Relaxed structures: P42/mnm MoO2(101) on C2/m NbSb2(20-1)

3 cells of MoO2(101) on 3 of NbSb2(20-1), with [11-1] along [112]; the film is strained by +1.6% and −4.5% in the plane and +1.3% along its normal. The learned potential PET-MAD placed the film on the substrate, for up to three pairs of terminations. DFT then relaxed up to 6 Å on each side of the interface, with the rest of the substrate held and the rest of the film rigid, and the same atoms of each slab alone.

The strained slab of P42/mnm MoO2(101) alone (30 Mo and 60 O atoms), relaxed in r2SCAN+rVV10:
90
Lattice="1.8289 7.3045 0 -10.9735 0 0 0 0 25.6" pbc="T T F"
O -9.276 4.186 6.997
O -4.951 6.748 7.649
O -2.593 1.798 7.676
O -7.965 1.984 7.744
O -3.615 4.349 7.719
O 0.801 6.705 7.734
Mo -8.393 0.176 8.189
Mo -4.215 2.58 8.213
Mo -7.831 3.795 8.241
Mo 0.434 4.85 8.177
Mo -3.283 6.072 8.25
Mo -0.925 1.177 8.256
O -7.486 5.85 8.715
O -0.629 3.379 8.755
O -5.945 3.636 8.809
O -1.488 6.033 8.849
O -5.013 0.957 8.87
O -10.109 1.194 8.921
O -7.641 0.583 9.926
O -3.353 3.032 9.902
O -1.67 0.869 10.002
O -8.4 3.324 10.041
O 0.869 5.411 9.994
O -4.103 5.744 9.972
Mo -5.853 0.42 10.708
Mo -9.198 1.629 10.732
Mo -1.587 2.865 10.695
Mo -4.956 4.048 10.686
Mo -8.292 5.299 10.719
Mo -0.659 6.486 10.726
O -5.676 2.334 11.248
O -4.072 0.148 11.289
O 0.19 2.586 11.29
O -1.413 4.773 11.261
O -6.509 5.029 11.284
O -8.101 7.21 11.269
O -2.219 1.964 12.348
O -3.819 4.136 12.319
O 0.452 6.572 12.345
O -8.082 1.702 12.354
O -8.918 4.396 12.369
O -4.66 6.826 12.368
Mo -2.96 0.227 12.93
Mo -6.314 1.444 12.932
Mo -9.666 2.662 12.93
Mo -2.047 3.878 12.932
Mo -5.399 5.097 12.93
Mo -8.753 6.313 12.932
O -10.495 0.966 13.641
O -6.228 3.401 13.641
O -1.96 5.835 13.641
O -4.482 1.291 13.725
O -0.214 3.726 13.725
O -6.92 6.161 13.725
O -2.116 0.683 14.677
O -8.822 3.118 14.677
O -4.555 5.552 14.677
O -7.084 1.008 14.765
O -2.816 3.443 14.765
O 1.451 5.878 14.765
Mo -0.363 0.51 15.488
Mo -3.586 1.796 15.502
Mo -7.069 2.944 15.488
Mo 0.682 4.231 15.502
Mo -2.801 5.379 15.488
Mo -6.024 6.666 15.502
O -4.356 0.023 16.039
O -9.519 0.244 16.044
O -0.089 2.458 16.039
O -5.251 2.679 16.044
O -6.795 4.893 16.039
O -0.984 5.113 16.044
O -7.76 2.132 17.209
O -3.493 4.567 17.209
O 0.775 7.002 17.209
O -2.562 1.94 17.277
O -9.268 4.375 17.277
O -5.001 6.809 17.277
Mo -8.557 0.305 17.698
Mo -0.667 1.681 17.67
Mo -4.289 2.74 17.698
Mo -7.373 4.116 17.67
Mo -0.022 5.175 17.698
Mo -3.105 6.55 17.67
O -4.865 1.088 18.348
O -0.597 3.522 18.348
O -7.303 5.957 18.348
O -10.095 1.216 18.559
O -5.828 3.651 18.559
O -1.56 6.086 18.559
